Relaxed structures from a DFT study of the etch step *ReO3 + *F → ReO3F(g) (the Re is an adatom, and takes F from the terrace) on Re(0001) with 3.8 F per nm² on its terrace

They can include metastable forms and reference structures, such as a clean host or a free molecule. Learned potentials proposed many of the starting structures, and made any amorphous part.

A slab (F4O3Re65), relaxed in r2SCAN+rVV10 with the first 32 atoms held:
72
Lattice="11.006 0 0 -5.503 9.5315 0 0 0 22.5" pbc="T T F"
Re 0 1.589 6
Re 2.752 1.589 6
Re 5.503 1.589 6
Re 8.255 1.589 6
Re -1.376 3.971 6
Re 1.376 3.971 6
Re 4.127 3.971 6
Re 6.879 3.971 6
Re -2.752 6.354 6
Re 0 6.354 6
Re 2.752 6.354 6
Re 5.503 6.354 6
Re -4.127 8.737 6
Re -1.376 8.737 6
Re 1.376 8.737 6
Re 4.127 8.737 6
Re 1.376 0.794 8.226
Re 4.127 0.794 8.226
Re 6.879 0.794 8.226
Re 9.63 0.794 8.226
Re 0 3.177 8.226
Re 2.752 3.177 8.226
Re 5.503 3.177 8.226
Re 8.255 3.177 8.226
Re -1.376 5.56 8.226
Re 1.376 5.56 8.226
Re 4.127 5.56 8.226
Re 6.879 5.56 8.226
Re -2.752 7.943 8.226
Re 0 7.943 8.226
Re 2.752 7.943 8.226
Re 5.503 7.943 8.226
Re 0.002 1.59 10.511
Re 2.754 1.586 10.506
Re 5.505 1.588 10.507
Re 1.37 3.966 10.495
Re 4.133 3.987 10.507
Re 5.504 6.345 10.501
Re -2.747 6.358 10.512
Re -0.007 6.358 10.495
Re -4.118 8.741 10.501
Re -1.385 8.745 10.543
Re 1.385 8.733 10.511
Re 4.121 8.743 10.502
Re 8.256 1.6 10.568
Re -1.386 3.966 10.566
Re 6.886 3.969 10.566
Re 2.752 6.349 10.608
Re 2.732 3.172 12.547
Re 5.51 7.954 12.542
Re 1.344 0.817 12.585
Re 6.864 0.769 12.59
Re 9.676 0.757 12.618
Re 4.14 0.873 12.631
Re 5.444 3.141 12.597
Re 0.059 3.176 12.628
Re -1.35 5.573 12.601
Re 6.886 5.626 12.604
Re -2.814 7.896 12.636
Re 0.021 7.911 12.56
Re 8.258 3.177 12.742
Re 4.182 5.544 12.709
Re 1.353 5.562 12.694
Re 2.755 7.994 12.709
F 6.793 4.02 14.128
F -1.408 8.764 14.077
F 8.266 1.531 14.167
F -1.336 3.98 14.18
O 4.127 5.456 14.805
O 2.65 7.974 14.812
Re 2.482 6.185 14.87
O 1.442 5.569 16.074

A slab (F4O3Re65), relaxed in r2SCAN+rVV10 with the first 32 atoms held:
72
Lattice="11.006 0 0 -5.503 9.5315 0 0 0 22.5" pbc="T T F"
Re 0 1.589 6
Re 2.752 1.589 6
Re 5.503 1.589 6
Re 8.255 1.589 6
Re -1.376 3.971 6
Re 1.376 3.971 6
Re 4.127 3.971 6
Re 6.879 3.971 6
Re -2.752 6.354 6
Re 0 6.354 6
Re 2.752 6.354 6
Re 5.503 6.354 6
Re -4.127 8.737 6
Re -1.376 8.737 6
Re 1.376 8.737 6
Re 4.127 8.737 6
Re 1.376 0.794 8.226
Re 4.127 0.794 8.226
Re 6.879 0.794 8.226
Re 9.63 0.794 8.226
Re 0 3.177 8.226
Re 2.752 3.177 8.226
Re 5.503 3.177 8.226
Re 8.255 3.177 8.226
Re -1.376 5.56 8.226
Re 1.376 5.56 8.226
Re 4.127 5.56 8.226
Re 6.879 5.56 8.226
Re -2.752 7.943 8.226
Re 0 7.943 8.226
Re 2.752 7.943 8.226
Re 5.503 7.943 8.226
Re -0.011 1.586 10.55
Re 2.754 1.596 10.533
Re 5.486 1.59 10.546
Re 8.252 1.583 10.512
Re -1.379 3.97 10.507
Re 1.379 3.967 10.526
Re 4.118 3.956 10.548
Re 6.887 3.977 10.486
Re -2.76 6.352 10.534
Re -0.002 6.357 10.517
Re 5.499 6.356 10.513
Re -4.134 8.734 10.512
Re -1.374 8.74 10.513
Re 4.124 8.735 10.533
Re 2.745 6.364 10.552
Re 1.376 8.723 10.55
Re 1.413 0.743 12.598
Re 9.595 0.773 12.626
Re 6.883 0.857 12.584
Re 8.223 3.163 12.585
Re -0.021 3.256 12.615
Re -1.319 5.521 12.606
Re 1.304 5.515 12.618
Re 4.185 5.544 12.583
Re 6.812 5.527 12.632
Re -0.041 7.937 12.614
Re 5.498 7.94 12.594
Re -2.763 7.984 12.59
Re 4.1 0.752 12.68
Re 2.721 3.184 12.703
Re 5.535 3.186 12.667
Re 2.815 7.988 12.668
F 0.003 1.61 14.063
F -2.739 6.329 14.06
F 2.739 6.315 14.07
F 1.374 8.783 14.119
O 4.206 0.743 14.806
Re 4.401 2.527 14.844
O 2.752 3.251 14.802
O 5.43 3.131 16.061

A slab (F3Re64), relaxed in r2SCAN+rVV10 with the first 32 atoms held:
67
Lattice="11.006 0 0 -5.503 9.5315 0 0 0 22.5" pbc="T T F"
Re 0 1.589 6
Re 2.752 1.589 6
Re 5.503 1.589 6
Re 8.255 1.589 6
Re -1.376 3.971 6
Re 1.376 3.971 6
Re 4.127 3.971 6
Re 6.879 3.971 6
Re -2.752 6.354 6
Re 0 6.354 6
Re 2.752 6.354 6
Re 5.503 6.354 6
Re -4.127 8.737 6
Re -1.376 8.737 6
Re 1.376 8.737 6
Re 4.127 8.737 6
Re 1.376 0.794 8.226
Re 4.127 0.794 8.226
Re 6.879 0.794 8.226
Re 9.63 0.794 8.226
Re 0 3.177 8.226
Re 2.752 3.177 8.226
Re 5.503 3.177 8.226
Re 8.255 3.177 8.226
Re -1.376 5.56 8.226
Re 1.376 5.56 8.226
Re 4.127 5.56 8.226
Re 6.879 5.56 8.226
Re -2.752 7.943 8.226
Re 0 7.943 8.226
Re 2.752 7.943 8.226
Re 5.503 7.943 8.226
Re 2.748 1.592 10.52
Re 5.503 1.589 10.501
Re 8.258 1.593 10.52
Re -1.377 3.971 10.525
Re 1.377 3.971 10.525
Re 4.122 3.973 10.519
Re 6.884 3.972 10.519
Re 0 6.356 10.525
Re 5.503 6.354 10.526
Re -4.128 8.737 10.526
Re -1.374 8.733 10.52
Re 1.374 8.732 10.52
Re 4.127 8.737 10.526
Re 0 1.587 10.555
Re -2.753 6.355 10.555
Re 2.753 6.355 10.555
Re 1.429 0.758 12.632
Re 4.139 0.801 12.586
Re 6.867 0.801 12.585
Re 9.576 0.757 12.631
Re 2.78 3.161 12.607
Re 5.503 3.164 12.585
Re 8.226 3.161 12.608
Re 0 3.252 12.625
Re -1.312 5.523 12.625
Re 1.311 5.523 12.625
Re 4.186 5.532 12.632
Re 6.82 5.532 12.631
Re 5.503 7.943 12.605
Re -2.756 8.008 12.631
Re 0 7.976 12.608
Re 2.756 8.008 12.631
F -0.001 1.624 14.077
F -2.724 6.339 14.077
F 2.72 6.339 14.077

A slab (F4O3Re65), relaxed in r2SCAN+rVV10 with the first 32 atoms held:
72
Lattice="11.006 0 0 -5.503 9.5315 0 0 0 22.5" pbc="T T F"
Re 0 1.589 6
Re 2.752 1.589 6
Re 5.503 1.589 6
Re 8.255 1.589 6
Re -1.376 3.971 6
Re 1.376 3.971 6
Re 4.127 3.971 6
Re 6.879 3.971 6
Re -2.752 6.354 6
Re 0 6.354 6
Re 2.752 6.354 6
Re 5.503 6.354 6
Re -4.127 8.737 6
Re -1.376 8.737 6
Re 1.376 8.737 6
Re 4.127 8.737 6
Re 1.376 0.794 8.226
Re 4.127 0.794 8.226
Re 6.879 0.794 8.226
Re 9.63 0.794 8.226
Re 0 3.177 8.226
Re 2.752 3.177 8.226
Re 5.503 3.177 8.226
Re 8.255 3.177 8.226
Re -1.376 5.56 8.226
Re 1.376 5.56 8.226
Re 4.127 5.56 8.226
Re 6.879 5.56 8.226
Re -2.752 7.943 8.226
Re 0 7.943 8.226
Re 2.752 7.943 8.226
Re 5.503 7.943 8.226
Re -0.006 1.604 10.494
Re 2.76 1.602 10.488
Re -1.371 3.965 10.505
Re 4.125 3.96 10.502
Re 6.882 3.968 10.517
Re -2.759 6.364 10.535
Re 0.012 6.351 10.497
Re 2.736 6.353 10.496
Re 5.508 6.358 10.503
Re -4.125 8.731 10.504
Re -1.377 8.737 10.5
Re 1.375 8.749 10.533
Re 4.129 8.742 10.495
Re 5.51 1.588 10.57
Re 8.249 1.587 10.573
Re 1.384 3.973 10.598
Re 1.368 0.803 12.519
Re -1.344 5.538 12.535
Re 4.133 5.565 12.531
Re 4.08 0.749 12.594
Re 9.679 0.763 12.612
Re 8.264 3.211 12.618
Re 5.51 3.26 12.623
Re 6.821 5.519 12.624
Re 2.769 7.939 12.579
Re -2.742 8.026 12.641
Re 0.011 7.952 12.577
Re 5.475 7.964 12.59
Re 6.877 0.724 12.696
Re 2.795 3.139 12.741
Re -0.04 3.158 12.755
Re 1.369 5.636 12.77
F 5.455 1.62 14.097
F 8.278 1.579 14.135
F -2.773 6.378 14.073
O -0.183 3.07 14.815
O 2.958 3.065 14.804
Re 1.391 3.986 14.81
O 1.397 5.807 14.833
F 1.398 3.985 16.722

A slab (F4O3Re65), relaxed in r2SCAN+rVV10 with the first 32 atoms held:
72
Lattice="11.006 0 0 -5.503 9.5315 0 0 0 22.5" pbc="T T F"
Re 0 1.589 6
Re 2.752 1.589 6
Re 5.503 1.589 6
Re 8.255 1.589 6
Re -1.376 3.971 6
Re 1.376 3.971 6
Re 4.127 3.971 6
Re 6.879 3.971 6
Re -2.752 6.354 6
Re 0 6.354 6
Re 2.752 6.354 6
Re 5.503 6.354 6
Re -4.127 8.737 6
Re -1.376 8.737 6
Re 1.376 8.737 6
Re 4.127 8.737 6
Re 1.376 0.794 8.226
Re 4.127 0.794 8.226
Re 6.879 0.794 8.226
Re 9.63 0.794 8.226
Re 0 3.177 8.226
Re 2.752 3.177 8.226
Re 5.503 3.177 8.226
Re 8.255 3.177 8.226
Re -1.376 5.56 8.226
Re 1.376 5.56 8.226
Re 4.127 5.56 8.226
Re 6.879 5.56 8.226
Re -2.752 7.943 8.226
Re 0 7.943 8.226
Re 2.752 7.943 8.226
Re 5.503 7.943 8.226
Re 2.744 1.601 10.497
Re 5.508 1.608 10.479
Re 8.263 1.587 10.528
Re -1.375 3.973 10.512
Re 1.384 3.964 10.493
Re 6.869 3.963 10.493
Re 2.766 6.346 10.486
Re -2.741 6.357 10.547
Re -0.014 6.363 10.546
Re 5.491 6.351 10.501
Re -4.131 8.74 10.51
Re -1.375 8.732 10.516
Re 1.372 8.735 10.495
Re 4.127 8.747 10.538
Re 0 1.591 10.567
Re 4.129 3.967 10.593
Re 4.135 0.805 12.513
Re 6.849 5.548 12.52
Re 1.422 5.551 12.512
Re 1.438 0.739 12.629
Re 6.882 0.765 12.568
Re -0.011 3.223 12.61
Re 8.252 3.178 12.579
Re 5.492 7.94 12.594
Re -2.777 8.028 12.639
Re 0.023 8.019 12.649
Re 2.76 7.969 12.581
Re 9.573 0.779 12.657
Re 2.703 3.165 12.744
Re -1.361 5.476 12.695
Re 5.571 3.137 12.762
Re 4.115 5.627 12.773
F 0.034 1.608 14.089
F -2.751 6.379 14.102
F 0.04 6.366 14.12
O 5.706 3.041 14.82
O 2.564 3.057 14.802
Re 4.14 3.97 14.807
O 4.147 5.795 14.825
F 4.138 3.973 16.72

A slab (F4O3Re65), relaxed in r2SCAN+rVV10 with the first 32 atoms held:
72
Lattice="11.006 0 0 -5.503 9.5315 0 0 0 22.5" pbc="T T F"
Re 0 1.589 6
Re 2.752 1.589 6
Re 5.503 1.589 6
Re 8.255 1.589 6
Re -1.376 3.971 6
Re 1.376 3.971 6
Re 4.127 3.971 6
Re 6.879 3.971 6
Re -2.752 6.354 6
Re 0 6.354 6
Re 2.752 6.354 6
Re 5.503 6.354 6
Re -4.127 8.737 6
Re -1.376 8.737 6
Re 1.376 8.737 6
Re 4.127 8.737 6
Re 1.376 0.794 8.226
Re 4.127 0.794 8.226
Re 6.879 0.794 8.226
Re 9.63 0.794 8.226
Re 0 3.177 8.226
Re 2.752 3.177 8.226
Re 5.503 3.177 8.226
Re 8.255 3.177 8.226
Re -1.376 5.56 8.226
Re 1.376 5.56 8.226
Re 4.127 5.56 8.226
Re 6.879 5.56 8.226
Re -2.752 7.943 8.226
Re 0 7.943 8.226
Re 2.752 7.943 8.226
Re 5.503 7.943 8.226
Re 2.743 1.602 10.488
Re 5.509 1.603 10.494
Re -1.379 3.968 10.516
Re 1.379 3.96 10.502
Re 6.874 3.965 10.505
Re -2.744 6.364 10.535
Re -0.005 6.358 10.503
Re 2.766 6.353 10.496
Re 5.491 6.351 10.497
Re -4.126 8.737 10.5
Re -1.378 8.731 10.504
Re 1.373 8.742 10.495
Re 4.128 8.749 10.533
Re -0.007 1.588 10.569
Re 8.26 1.587 10.573
Re 4.119 3.973 10.598
Re 4.135 0.803 12.519
Re 6.847 5.538 12.536
Re 1.37 5.565 12.531
Re 1.423 0.749 12.594
Re 6.83 0.763 12.613
Re 8.245 3.211 12.618
Re -0.008 3.26 12.623
Re -1.318 5.518 12.623
Re 2.733 7.939 12.579
Re -2.761 8.026 12.642
Re 0.027 7.964 12.59
Re 5.492 7.952 12.577
Re 9.632 0.724 12.696
Re 2.708 3.139 12.743
Re 5.543 3.158 12.754
Re 4.135 5.636 12.769
F 0.048 1.619 14.097
F 8.23 1.58 14.135
F -2.729 6.376 14.073
O 2.541 3.066 14.803
O 5.681 3.068 14.814
Re 4.11 3.987 14.809
O 4.101 5.807 14.832
F 4.099 3.987 16.722
